Relaxed point defects in NaSb3O8 (P21/c)

Each is one defect in a periodic cell, named by the atoms that it adds and removes. Nearby atoms may have rearranged, and its site needn't be the most stable one. Unless it was free, the lattice is the bulk crystal's, which may come from another functional.

One interstitial Sb atom (Na8O64Sb25, charge +4, atomic moments summing to 0.9 μB), loosely relaxed in r2SCAN:
97
Lattice="5.686 -9.6187 -0.0478 -5.686 -9.6187 0.0478 -4.4239 0 -10.3965" pbc="T T T"
Na -4.452 -14.322 -10.381
Na -4.388 -9.891 -10.384
Na -10.056 -9.646 -10.32
Na -4.539 -7.535 -10.334
Sb -1.423 -7.233 -10.319
O -3.14 -12.712 -9.551
O -6.26 -8.57 -9.556
O -3.255 -3.2 -9.604
O -3.256 -17.521 -9.537
O -6.266 -13.395 -9.471
O -0.345 -8.584 -9.482
O -6.117 -3.824 -9.549
O -2.904 -8.127 -9.38
O -4.569 -5.762 -8.679
O -1.694 -15.719 -8.622
O -7.446 -10.955 -8.604
O -1.672 -10.914 -8.62
O -1.686 -6.089 -8.596
O -4.688 -15.414 -8.473
O 1.039 -10.667 -8.501
O -4.684 -10.587 -8.412
Sb -3.405 -16.697 -7.764
Sb -0.445 -14.343 -7.753
Sb -3.342 -11.874 -7.769
Sb -0.364 -9.527 -7.771
Sb -6.127 -9.449 -7.778
Sb -6.077 -14.269 -7.743
Sb -3.204 -7.14 -7.685
Sb -3.348 -2.266 -7.721
O -4.857 -8.048 -7.222
O -4.768 -13.005 -7.087
O 0.9 -8.225 -7.082
O -4.781 -3.462 -7.123
O -2.048 -13.321 -7.008
O -7.775 -8.482 -6.969
O -2.066 -3.661 -6.989
O -2.022 -8.528 -6.899
O -3.289 -15.762 -6.072
O -3.261 -10.991 -6.054
O -3.349 -6.071 -6.108
O -0.612 -15.173 -6.016
O -0.592 -10.386 -6.034
O -6.306 -10.273 -6.015
O -0.646 -5.507 -6.045
O -3.278 -1.348 -6.025
Sb -2.229 -19.153 -5.202
Sb -2.228 -14.389 -5.196
Na -5.073 -11.962 -5.176
Na 0.631 -12.01 -5.207
Na -5.041 -7.228 -5.166
Na 0.621 -7.134 -5.217
Sb -2.223 -4.733 -5.194
Sb -2.174 -9.654 -5.147
O 1.864 -8.78 -4.379
O -1.141 -17.815 -4.299
O -3.837 -13.656 -4.335
O -1.163 -13.006 -4.332
O -3.782 -8.87 -4.321
O -1.114 -8.229 -4.327
O -3.807 -3.999 -4.332
O -1.115 -3.411 -4.267
O -2.355 -15.486 -3.386
O -2.351 -10.686 -3.359
O 3.318 -10.604 -3.435
O -2.375 -5.852 -3.429
O 0.377 -15.791 -3.302
O 0.361 -10.929 -3.284
O 0.389 -6.167 -3.252
O -5.281 -11.05 -3.193
Sb -1.128 -7.251 -2.686
Sb 1.729 -4.906 -2.652
Sb -1.053 -16.898 -2.597
Sb 1.644 -14.479 -2.639
Sb -1.059 -12.097 -2.626
Sb -4.023 -9.7 -2.567
Sb 1.636 -9.611 -2.635
Sb -1.155 -2.395 -2.632
O 0.232 -13.361 -1.934
O 0.159 -8.523 -1.855
O -2.759 -13.118 -1.755
O -5.445 -8.576 -1.843
O -2.713 -8.175 -1.756
O 2.935 -8.189 -1.783
O 0.17 -3.825 -1.834
O -2.73 -3.439 -1.76
O -1.28 -15.968 -0.854
O 1.714 -15.358 -0.901
O 1.838 -10.524 -0.933
O -1.334 -6.171 -0.866
O -1.238 -11.321 -0.849
O -3.881 -10.601 -0.843
O 1.588 -5.776 -0.753
O -1.19 -1.703 -0.789
Sb -2.825 -11.993 0.014
Sb 2.818 -11.927 -0.047
Sb -2.995 -7.153 0.009
Sb -0.031 -4.635 -0.013

O in place of one Na atom (Na7O65Sb24, charge +1), loosely relaxed in r2SCAN:
96
Lattice="5.686 -9.6187 -0.0478 -5.686 -9.6187 0.0478 -4.4239 0 -10.3965" pbc="T T T"
O -3.217 -12.689 -9.585
O -9.561 -9.711 -9.632
O -0.595 -8.601 -9.601
O -3.249 -7.876 -9.58
O -6.312 -3.877 -9.561
O -3.193 -3.112 -9.581
O -3.3 -17.603 -9.54
O -6.238 -13.483 -9.507
O -6.31 -8.703 -9.536
O 1.284 -10.316 -8.685
O -1.722 -15.852 -8.637
O -7.29 -11.023 -8.555
O -1.618 -10.974 -8.617
O -1.688 -6.158 -8.599
O -4.591 -15.407 -8.436
O -4.574 -10.524 -8.425
O -4.615 -5.665 -8.439
Sb -0.443 -14.258 -7.851
Sb -0.592 -9.379 -7.861
Sb -6.088 -14.359 -7.776
Sb -3.367 -11.917 -7.796
Sb -6.099 -9.51 -7.776
Sb -3.407 -7.057 -7.805
Sb -3.202 -2.376 -7.779
Sb -3.354 -16.73 -7.734
O -4.924 -3.138 -7.29
O 0.827 -8.217 -7.192
O -4.928 -8.089 -7.166
O -4.866 -12.977 -7.144
O -2.124 -13.38 -7.032
O -7.807 -8.582 -6.969
O -2.201 -8.535 -7.006
O -2.086 -3.802 -6.983
O -0.56 -15.09 -6.082
O -3.232 -11.06 -6.058
O -0.6 -10.281 -6.116
O -3.255 -6.215 -6.063
O -3.264 -1.376 -6.131
O -3.222 -15.865 -6.02
O -6.273 -10.331 -6.002
O -0.573 -5.547 -6.04
Na 0.641 -12.006 -5.267
Sb -2.183 -14.433 -5.179
Na -5.053 -12.04 -5.177
Sb -2.218 -9.651 -5.159
Na -5.057 -7.214 -5.17
Na 0.635 -7.246 -5.218
Sb -2.183 -4.86 -5.152
Sb -7.88 -9.625 -5.135
O -3.813 -13.718 -4.372
O 1.857 -8.925 -4.427
O -3.82 -4.12 -4.367
O -1.162 -17.836 -4.313
O -1.144 -13.01 -4.349
O -3.84 -8.923 -4.344
O -1.178 -8.217 -4.335
O -1.17 -3.414 -4.322
O 3.345 -10.705 -3.452
O -2.313 -15.498 -3.394
O -2.328 -10.699 -3.387
O -2.33 -5.905 -3.368
O 0.401 -15.862 -3.282
O -5.321 -11.021 -3.271
O 0.411 -11.043 -3.311
O 0.4 -6.24 -3.292
Sb -1.05 -16.961 -2.571
Sb -1.047 -12.128 -2.614
Sb -4.062 -9.726 -2.555
Sb 1.683 -9.724 -2.64
Sb -1.053 -7.337 -2.601
Sb -4.013 -4.926 -2.578
Sb 1.69 -4.922 -2.646
Sb -1.054 -2.509 -2.594
O 0.211 -8.655 -1.951
O 0.243 -3.817 -1.966
O 0.226 -13.449 -1.944
O 2.918 -8.257 -1.86
O -2.698 -13.129 -1.806
O -5.476 -8.635 -1.821
O -2.745 -8.31 -1.787
O -2.744 -3.495 -1.798
O 1.769 -15.474 -0.889
O -3.882 -10.722 -0.917
O 1.785 -10.608 -0.914
O 1.761 -5.781 -0.903
O -1.267 -16.086 -0.83
O -1.202 -11.336 -0.822
O -1.234 -6.533 -0.819
O -1.222 -1.713 -0.811
Sb 2.827 -12.017 -0.064
Sb 2.799 -7.191 -0.058
Na 0 -14.426 0
Sb -2.821 -12.073 -0.02
Na -0.008 -9.617 -0.007
Sb -2.854 -7.259 -0.011
Na -0.048 -4.786 -0.042

O in place of one Na atom (Na7O65Sb24, charge -1), loosely relaxed in r2SCAN:
96
Lattice="5.686 -9.6187 -0.0478 -5.686 -9.6187 0.0478 -4.4239 0 -10.3965" pbc="T T T"
Sb -1.564 -11.953 -10.415
O -3.212 -17.509 -9.628
O -3.176 -12.739 -9.592
O -0.564 -8.508 -9.586
O -3.227 -7.883 -9.597
O -3.08 -3.245 -9.559
O -6.161 -13.475 -9.539
O -6.236 -8.629 -9.522
O -6.229 -3.769 -9.511
O -1.859 -10.847 -8.651
O 0.452 -10.798 -8.697
O -3.83 -0.744 -8.72
O -1.676 -15.748 -8.624
O -1.718 -6.11 -8.624
O -4.632 -15.425 -8.463
O -7.156 -11.085 -8.55
O -4.651 -5.744 -8.505
O -4.576 -10.522 -8.448
Sb -0.58 -9.382 -7.871
Sb -3.361 -16.765 -7.84
Sb -6.089 -14.341 -7.8
Sb -0.414 -14.28 -7.846
Sb -3.379 -11.905 -7.817
Sb -6.093 -9.509 -7.797
Sb -3.403 -7.061 -7.826
Sb -3.209 -2.35 -7.811
O 0.854 -8.241 -7.2
O -4.757 -3.364 -7.165
O -4.837 -12.996 -7.133
O -4.884 -8.125 -7.143
O -2.086 -13.331 -7.023
O -7.779 -8.568 -6.985
O -2.18 -8.486 -6.995
O -2.028 -3.752 -6.989
O -3.234 -15.855 -6.11
O -0.568 -15.107 -6.07
O -3.274 -11.032 -6.066
O -0.656 -10.268 -6.09
O -3.284 -6.165 -6.099
O -0.588 -5.55 -6.063
O -3.212 -1.443 -6.072
O -6.256 -10.311 -6.007
Na 0.613 -11.978 -5.295
Na 0.635 -7.236 -5.253
Sb -2.204 -14.437 -5.227
Na -5.062 -12.02 -5.181
Sb -7.885 -9.621 -5.17
Sb -2.251 -9.635 -5.161
Na -5.047 -7.213 -5.175
Sb -2.19 -4.819 -5.197
O -3.829 -13.722 -4.398
O -1.171 -13.008 -4.366
O 1.859 -8.907 -4.437
O -3.814 -4.082 -4.374
O -1.169 -17.825 -4.337
O -3.851 -8.913 -4.303
O -1.196 -8.196 -4.343
O -1.164 -3.398 -4.332
O 3.361 -10.674 -3.462
O -2.324 -15.498 -3.43
O -2.329 -10.687 -3.377
O -2.321 -5.875 -3.406
O 0.419 -15.851 -3.292
O 0.42 -11.041 -3.323
O 0.409 -6.242 -3.31
O -5.284 -11.037 -3.242
Sb 1.691 -9.713 -2.653
Sb 1.69 -4.912 -2.663
Sb -1.044 -16.948 -2.596
Sb -1.05 -12.124 -2.635
Sb -1.064 -7.319 -2.614
Sb -3.997 -4.894 -2.593
Sb -1.065 -2.495 -2.6
Sb -4.051 -9.722 -2.496
O 0.212 -13.448 -1.972
O 0.204 -8.649 -1.975
O 0.226 -3.826 -1.986
O 2.921 -8.243 -1.873
O -2.71 -13.111 -1.824
O -5.498 -8.634 -1.833
O -2.736 -8.279 -1.785
O -2.739 -3.459 -1.798
O -1.278 -16.037 -0.882
O 1.817 -15.41 -0.929
O 1.784 -10.597 -0.932
O 1.751 -5.785 -0.928
O -1.224 -1.663 -0.851
O -1.188 -11.334 -0.847
O -3.859 -10.661 -0.833
O -1.228 -6.498 -0.839
Sb 2.815 -7.164 -0.065
Na 0.043 -14.444 -0.016
Sb -2.801 -12.056 -0.001
Na 0 -9.608 -0.023
Sb -2.852 -7.21 0.007
Na -0.035 -4.762 -0.046

O in place of one Sb atom (Na8O65Sb23, charge +1, atomic moments summing to 1.7 μB), loosely relaxed in r2SCAN:
96
Lattice="5.686 -9.6187 -0.0478 -5.686 -9.6187 0.0478 -4.4239 0 -10.3965" pbc="T T T"
Na -4.385 -14.371 -10.367
Sb -1.562 -12.034 -10.357
Sb -1.595 -7.161 -10.322
O -6.21 -8.6 -9.673
O -3.187 -3.174 -9.7
O -3.221 -17.504 -9.64
O -6.218 -13.412 -9.498
O -3.185 -12.734 -9.52
O -0.54 -8.598 -9.503
O -3.215 -7.905 -9.528
O -6.177 -3.788 -9.449
O -1.704 -15.704 -8.682
O -7.42 -10.965 -8.651
O -1.686 -10.945 -8.553
O -1.714 -6.115 -8.559
O 1.068 -10.602 -8.467
O -4.636 -15.415 -8.435
O -4.735 -10.595 -8.446
O -4.649 -5.786 -8.414
Sb -3.382 -2.394 -7.954
Sb -6.218 -9.415 -7.941
Sb -3.32 -16.744 -7.81
Sb -6.087 -14.313 -7.775
Sb -0.444 -14.325 -7.803
Sb -3.395 -11.876 -7.779
Sb -0.411 -9.498 -7.799
Sb -3.399 -7.121 -7.745
O 0.895 -8.209 -7.152
O -4.841 -12.984 -7.09
O -7.66 -8.43 -7.145
O -4.869 -8.25 -7.125
O -4.81 -3.376 -7.093
O -2.1 -13.331 -6.991
O -2.105 -8.54 -6.981
O -2.104 -3.697 -7.011
O -3.043 -1.162 -6.281
O -3.234 -15.809 -6.085
O -3.288 -11.002 -6.055
O -6.409 -10.481 -6.096
O -0.595 -15.132 -6.026
O -0.576 -10.307 -6.019
O -3.295 -6.236 -6.023
O -0.611 -5.505 -6.045
O -1.88 -1.302 -5.579
Sb -2.217 -14.389 -5.212
Na 0.727 -11.944 -5.222
Sb -2.218 -9.603 -5.202
Na -5.207 -7.306 -5.198
Na 0.672 -7.201 -5.245
Sb -2.22 -4.827 -5.179
Na -5.038 -12.078 -5.117
O -1.153 -12.964 -4.369
O -3.864 -8.914 -4.374
O -3.843 -4.085 -4.364
O -1.931 -17.822 -4.256
O -3.821 -13.722 -4.334
O 2.499 -8.598 -4.296
O -1.144 -8.203 -4.345
O -1.191 -3.427 -4.278
O -2.31 -10.655 -3.407
O -2.336 -5.883 -3.402
O 0.363 -15.886 -3.31
O -2.31 -15.455 -3.34
O 0.484 -10.978 -3.279
O 0.443 -6.253 -3.287
O -5.284 -11.074 -3.214
O 3.288 -10.748 -3.195
Sb -1.024 -12.08 -2.646
Sb -4.02 -9.73 -2.595
Sb -1.041 -7.326 -2.62
Sb -4.011 -4.903 -2.598
Sb 1.667 -4.893 -2.596
Sb -1.104 -2.496 -2.55
Sb 1.809 -9.768 -2.463
Sb -1.096 -16.837 -2.446
O 0.191 -13.453 -1.983
O -5.59 -8.685 -2.012
O 0.294 -8.629 -1.974
O 0.184 -3.844 -1.935
O -2.728 -13.061 -1.82
O -2.773 -8.258 -1.848
O 2.976 -8.241 -1.684
O -2.747 -3.512 -1.715
O 1.729 -15.438 -0.951
O -1.198 -11.296 -0.861
O -3.874 -10.584 -0.863
O -1.253 -6.483 -0.875
O 1.811 -5.781 -0.871
O -1.221 -16.051 -0.693
O 1.789 -10.609 -0.738
O -1.198 -1.733 -0.731
Na -0.008 -19.217 -0.007
Sb -2.816 -12.029 -0.044
Na 0.01 -9.602 0
Sb -2.879 -7.181 -0.038
Na -0.036 -4.86 -0.004

O in place of one Sb atom (Na8O65Sb23, charge -1), loosely relaxed in r2SCAN:
96
Lattice="5.686 -9.6187 -0.0478 -5.686 -9.6187 0.0478 -4.4239 0 -10.3965" pbc="T T T"
Na -4.394 -14.386 -10.39
Sb -1.57 -12.035 -10.399
Sb -1.579 -7.177 -10.347
O -3.19 -17.544 -9.606
O -6.177 -8.592 -9.611
O -3.179 -3.176 -9.649
O -6.201 -13.408 -9.484
O -3.163 -12.764 -9.53
O -0.485 -8.554 -9.459
O -3.188 -7.923 -9.528
O -6.134 -3.727 -9.442
O -1.759 -15.6 -8.756
O -7.439 -10.936 -8.627
O -1.698 -10.915 -8.591
O -1.713 -6.122 -8.589
O -4.66 -15.462 -8.476
O -4.728 -10.631 -8.485
O 1.073 -10.614 -8.461
O -4.686 -5.83 -8.419
Sb -6.186 -9.432 -7.857
Sb -3.366 -2.397 -7.882
Sb -3.297 -16.722 -7.8
Sb -6.078 -14.346 -7.764
Sb -0.456 -14.316 -7.816
Sb -3.389 -11.874 -7.798
Sb -0.381 -9.501 -7.783
Sb -3.374 -7.119 -7.752
O -4.817 -13.014 -7.095
O -4.745 -8.323 -7.112
O 0.974 -8.253 -7.113
O -7.472 -8.153 -7.144
O -2.101 -3.866 -7.065
O -4.814 -3.416 -7.08
O -2.087 -13.285 -6.988
O -2.043 -8.518 -6.973
O -3.296 -15.713 -6.115
O -3.308 -10.97 -6.074
O -6.518 -10.398 -6.113
O -0.637 -15.122 -6.039
O -0.591 -10.345 -6.023
O -3.308 -6.265 -6.014
O -0.587 -5.594 -6.048
O -2.978 -1.735 -6.025
O -2.245 -0.541 -5.9
Sb -2.241 -14.359 -5.198
Na -5.144 -11.977 -5.185
Na 0.726 -11.976 -5.188
Sb -2.219 -9.594 -5.201
Na -5.372 -7.391 -5.249
Na 0.771 -7.252 -5.177
Sb -2.195 -4.86 -5.197
O -1.146 -12.964 -4.351
O -3.848 -8.88 -4.359
O -3.817 -4.114 -4.364
O -3.837 -13.628 -4.336
O -1.111 -8.23 -4.335
O -1.139 -3.492 -4.296
O -1.839 -17.982 -4.065
O 2.41 -8.448 -4.061
O 0.323 -15.874 -3.356
O -2.353 -15.404 -3.356
O -2.337 -10.669 -3.409
O -2.349 -5.935 -3.409
O 0.416 -10.924 -3.296
O 3.217 -10.897 -3.298
O 0.381 -6.171 -3.302
O -5.298 -11.049 -3.221
Sb -1.023 -12.072 -2.628
Sb -4.022 -9.726 -2.589
Sb 1.846 -9.748 -2.56
Sb -1.023 -7.331 -2.61
Sb -4.018 -4.949 -2.614
Sb 1.662 -4.863 -2.612
Sb -1.119 -2.505 -2.597
Sb -1.132 -16.887 -2.515
O 0.225 -13.433 -1.985
O -5.501 -8.623 -1.951
O 0.331 -8.59 -1.968
O 0.21 -3.79 -1.909
O -2.715 -13.058 -1.792
O -2.718 -8.297 -1.819
O -2.718 -3.588 -1.702
O 3.032 -8.331 -1.588
O 1.694 -15.515 -0.982
O -3.88 -10.596 -0.855
O -1.261 -6.465 -0.867
O 1.789 -5.813 -0.905
O -1.24 -16.036 -0.767
O -1.204 -11.283 -0.842
O 1.758 -10.659 -0.835
O -1.225 -1.704 -0.784
Na 5.666 -9.608 -0.053
Sb -2.818 -12.017 -0.005
Na 0.031 -9.592 -0.016
Sb -2.864 -7.203 -0.022
Na -0.022 -4.854 0.001

O in place of one Sb atom (Na8O65Sb23, charge -3), loosely relaxed in r2SCAN:
96
Lattice="5.686 -9.6187 -0.0478 -5.686 -9.6187 0.0478 -4.4239 0 -10.3965" pbc="T T T"
Na -4.401 -14.467 -10.39
Sb -1.57 -12.019 -10.391
Sb -7.23 -7.22 -10.366
Na -4.423 -4.814 -10.371
Sb -7.286 -12.01 -10.33
Na -10.089 -9.607 -10.323
O -3.215 -17.478 -9.647
O -0.55 -8.624 -9.56
O -3.198 -7.894 -9.575
O -6.214 -13.426 -9.482
O -3.161 -12.772 -9.539
O -6.184 -8.622 -9.518
O -6.165 -3.752 -9.458
O -3.202 -3.142 -9.517
O -1.701 -15.637 -8.695
O -7.434 -10.93 -8.608
O -1.676 -10.935 -8.592
O -1.684 -6.134 -8.615
O -4.635 -15.416 -8.469
O -4.618 -10.571 -8.524
O 1.089 -10.539 -8.433
O -4.645 -5.762 -8.427
Sb -3.309 -16.728 -7.811
Sb -6.082 -14.335 -7.759
Sb -0.438 -14.29 -7.804
Sb -3.402 -11.87 -7.802
Sb -0.423 -9.479 -7.812
Sb -3.352 -7.075 -7.784
Sb -6.146 -9.467 -7.706
Sb -3.333 -2.262 -7.742
O -7.635 -8.289 -7.16
O 0.824 -8.127 -7.204
O -4.809 -13.023 -7.099
O -4.744 -8.193 -7.13
O -4.82 -3.365 -7.089
O -2.093 -13.297 -6.987
O -2.071 -8.522 -7.001
O -2.079 -3.742 -6.974
O -6.288 -10.427 -6.165
O -3.322 -15.73 -6.114
O -3.255 -11.016 -6.054
O -0.614 -10.337 -6.052
O -0.624 -15.098 -6.028
O -3.268 -6.194 -6.04
O -0.594 -5.562 -6.044
O -3.246 -1.582 -5.837
O 2.685 -9.785 -5.5
Sb -2.263 -14.401 -5.186
Na 0.552 -12.064 -5.182
Na -5.16 -11.928 -5.203
Sb -2.222 -9.608 -5.198
Na -5.249 -7.328 -5.212
Na 0.742 -7.277 -5.205
Sb -2.186 -4.81 -5.167
O 1.642 -9.325 -4.643
O -3.883 -13.643 -4.357
O -1.158 -8.191 -4.366
O -1.379 -17.732 -4.265
O -1.223 -12.996 -4.3
O -3.821 -8.883 -4.339
O -3.79 -4.069 -4.315
O -1.103 -3.486 -4.254
O -2.355 -15.365 -3.351
O -2.309 -10.661 -3.371
O -2.297 -5.895 -3.379
O 0.465 -15.847 -3.287
O 0.443 -6.251 -3.291
O -5.209 -11.107 -3.175
O 0.409 -11.126 -3.213
O 3.339 -10.822 -3.241
Sb -1.052 -16.954 -2.65
Sb 1.796 -9.84 -2.651
Sb -1.076 -12.144 -2.557
Sb -4.002 -9.72 -2.566
Sb -1.025 -7.345 -2.616
Sb -3.983 -4.919 -2.556
Sb 1.667 -4.873 -2.629
Sb -1.07 -2.486 -2.569
O 0.265 -8.695 -2.052
O 0.192 -13.49 -1.923
O -5.425 -8.63 -1.861
O 0.193 -3.842 -1.899
O -2.765 -13.059 -1.752
O -2.687 -8.296 -1.794
O 2.908 -8.296 -1.812
O -2.715 -3.528 -1.707
O -1.235 -16.132 -0.86
O 1.836 -15.443 -0.902
O 1.799 -5.781 -0.897
O -1.235 -11.319 -0.787
O -3.87 -10.596 -0.828
O 1.785 -10.634 -0.847
O -1.18 -6.521 -0.838
O -1.184 -1.724 -0.737
Sb 2.83 -7.224 -0.066
Na 0 -9.58 -0.045

O in place of one Sb atom (Na8O65Sb23, charge +2, atomic moments summing to 0.8 μB), loosely relaxed in r2SCAN:
96
Lattice="5.686 -9.6187 -0.0478 -5.686 -9.6187 0.0478 -4.4239 0 -10.3965" pbc="T T T"
Na -4.393 -14.373 -10.372
Sb -1.566 -12.038 -10.363
Na -4.413 -9.601 -10.394
Sb -1.598 -7.159 -10.322
O -6.22 -8.607 -9.665
O -3.189 -3.171 -9.698
O -3.225 -17.501 -9.642
O -6.219 -13.414 -9.498
O -3.188 -12.736 -9.522
O -0.544 -8.601 -9.508
O -3.217 -7.903 -9.528
O -6.186 -3.798 -9.454
O -1.697 -15.713 -8.676
O -7.417 -10.969 -8.645
O -1.684 -10.951 -8.558
O -1.711 -6.119 -8.556
O 1.075 -10.59 -8.462
O -4.63 -15.403 -8.425
O -4.726 -10.587 -8.436
O -4.644 -5.781 -8.411
Sb -3.384 -2.392 -7.952
Sb -6.228 -9.424 -7.935
Sb -3.315 -16.74 -7.815
Sb -6.102 -14.306 -7.772
Sb -0.443 -14.325 -7.801
Sb -3.39 -11.879 -7.778
Sb -0.421 -9.503 -7.805
Sb -3.399 -7.119 -7.745
O 0.88 -8.191 -7.17
O -4.844 -12.984 -7.096
O -7.681 -8.439 -7.138
O -4.883 -8.244 -7.13
O -4.819 -3.368 -7.099
O -2.102 -13.338 -6.991
O -2.114 -8.546 -6.988
O -2.113 -3.705 -7.014
O -3.049 -1.17 -6.274
O -3.225 -15.811 -6.088
O -3.276 -11.008 -6.054
O -6.386 -10.468 -6.097
O -0.593 -15.134 -6.024
O -0.573 -10.302 -6.022
O -3.293 -6.242 -6.02
O -0.61 -5.503 -6.043
O -1.878 -1.295 -5.571
Sb -2.207 -14.387 -5.204
Na 0.725 -11.941 -5.228
Sb -2.215 -9.602 -5.2
Na -5.195 -7.302 -5.191
Na 0.668 -7.195 -5.25
Sb -2.222 -4.824 -5.183
Na -5.026 -12.074 -5.118
O -1.147 -12.958 -4.37
O -3.864 -8.921 -4.373
O -3.847 -4.088 -4.366
O -1.96 -17.812 -4.254
O -3.819 -13.726 -4.338
O 2.464 -8.604 -4.288
O -1.146 -8.198 -4.35
O -1.202 -3.41 -4.291
O -2.3 -10.65 -3.402
O -2.33 -5.874 -3.398
O 0.372 -15.898 -3.302
O -2.3 -15.45 -3.339
O 0.501 -10.985 -3.278
O 0.463 -6.268 -3.278
O -5.26 -11.097 -3.198
O 3.318 -10.717 -3.192
Sb -1.018 -12.078 -2.646
Sb -4.015 -9.728 -2.591
Sb -1.04 -7.326 -2.625
Sb -4.016 -4.906 -2.598
Sb 1.677 -4.895 -2.596
Sb -1.108 -2.495 -2.556
Sb 1.814 -9.762 -2.466
Sb -1.093 -16.842 -2.447
O 0.186 -13.457 -1.984
O -5.599 -8.699 -2.018
O 0.281 -8.645 -1.979
O 0.162 -3.868 -1.953
O -2.733 -13.057 -1.822
O -2.773 -8.251 -1.849
O 2.968 -8.233 -1.685
O -2.756 -3.504 -1.726
O 1.736 -15.431 -0.944
O -1.197 -11.299 -0.858
O -3.868 -10.576 -0.856
O -1.248 -6.486 -0.875
O 1.814 -5.772 -0.867
O -1.222 -16.056 -0.694
O 1.795 -10.608 -0.743
O -1.193 -1.745 -0.728
Na -0.012 -19.218 -0.01
Sb -2.818 -12.029 -0.044
Sb -2.875 -7.185 -0.04
Na -0.034 -4.86 -0.004

O in place of one Sb atom (Na8O65Sb23, charge -2, atomic moments summing to 0.8 μB), loosely relaxed in r2SCAN:
96
Lattice="5.686 -9.6187 -0.0478 -5.686 -9.6187 0.0478 -4.4239 0 -10.3965" pbc="T T T"
Na -4.424 -14.459 -10.39
Sb -1.577 -12.022 -10.394
Na -4.421 -4.808 -10.373
Sb -7.277 -12.007 -10.326
Na -10.095 -9.609 -10.328
O -3.203 -17.485 -9.64
O -6.182 -8.607 -9.581
O -0.551 -8.627 -9.561
O -3.198 -7.899 -9.573
O -6.22 -13.421 -9.473
O -3.186 -12.752 -9.535
O -6.189 -3.769 -9.457
O -3.198 -3.117 -9.521
O -1.694 -15.666 -8.683
O -7.406 -10.926 -8.551
O -1.692 -10.938 -8.587
O -1.678 -6.135 -8.619
O -4.623 -15.394 -8.455
O -4.67 -10.578 -8.465
O 1.083 -10.542 -8.434
O -4.641 -5.765 -8.431
Sb -3.313 -16.726 -7.816
Sb -6.09 -14.333 -7.756
Sb -0.436 -14.301 -7.805
Sb -3.393 -11.884 -7.786
Sb -0.428 -9.477 -7.816
Sb -6.147 -9.401 -7.8
Sb -3.342 -7.069 -7.789
Sb -3.355 -2.274 -7.744
O -7.626 -8.328 -7.173
O 0.837 -8.136 -7.206
O -4.847 -12.984 -7.087
O -4.766 -8.185 -7.14
O -4.831 -3.369 -7.09
O -2.105 -13.313 -6.985
O -2.082 -8.523 -7.001
O -2.083 -3.725 -6.968
O -3.292 -15.766 -6.11
O -3.276 -11.003 -6.056
O -6.269 -10.337 -6.109
O -0.619 -10.337 -6.056
O -0.614 -15.104 -6.03
O -3.261 -6.197 -6.048
O -0.592 -5.55 -6.039
O -3.263 -1.573 -5.843
O 2.661 -9.783 -5.528
Sb -2.25 -14.417 -5.182
Na 0.544 -12.064 -5.183
Na -5.132 -11.947 -5.159
Sb -2.219 -9.608 -5.192
Na -5.19 -7.291 -5.199
Na 0.74 -7.279 -5.209
Sb -2.189 -4.81 -5.162
O 1.657 -9.331 -4.642
O -3.869 -13.669 -4.356
O -1.158 -8.191 -4.368
O -1.34 -17.743 -4.303
O -1.222 -13.006 -4.298
O -3.826 -8.899 -4.341
O -3.801 -4.078 -4.327
O -1.121 -3.462 -4.262
O -2.349 -15.404 -3.361
O -2.308 -10.666 -3.369
O -2.3 -5.891 -3.379
O 0.46 -15.85 -3.28
O 0.446 -6.251 -3.296
O -5.207 -11.108 -3.159
O 0.415 -11.132 -3.213
O 3.356 -10.808 -3.225
Sb -1.044 -16.969 -2.658
Sb -1.072 -12.148 -2.557
Sb 1.796 -9.851 -2.644
Sb -3.994 -9.725 -2.558
Sb -1.017 -7.343 -2.621
Sb -3.992 -4.911 -2.564
Sb 1.672 -4.884 -2.625
Sb -1.068 -2.494 -2.556
O 0.27 -8.697 -2.054
O 0.186 -13.493 -1.921
O -5.43 -8.643 -1.871
O 0.196 -3.852 -1.907
O -2.761 -13.063 -1.75
O -2.695 -8.283 -1.806
O 2.917 -8.298 -1.832
O -2.726 -3.523 -1.712
O -1.233 -16.144 -0.867
O 1.818 -15.423 -0.901
O 1.8 -5.788 -0.896
O -1.23 -11.321 -0.782
O -3.855 -10.584 -0.808
O 1.791 -10.629 -0.839
O -1.186 -6.51 -0.849
O -1.181 -1.74 -0.725
Sb 2.832 -7.233 -0.072
Na 0.012 -9.596 -0.036
Sb -2.821 -7.195 0
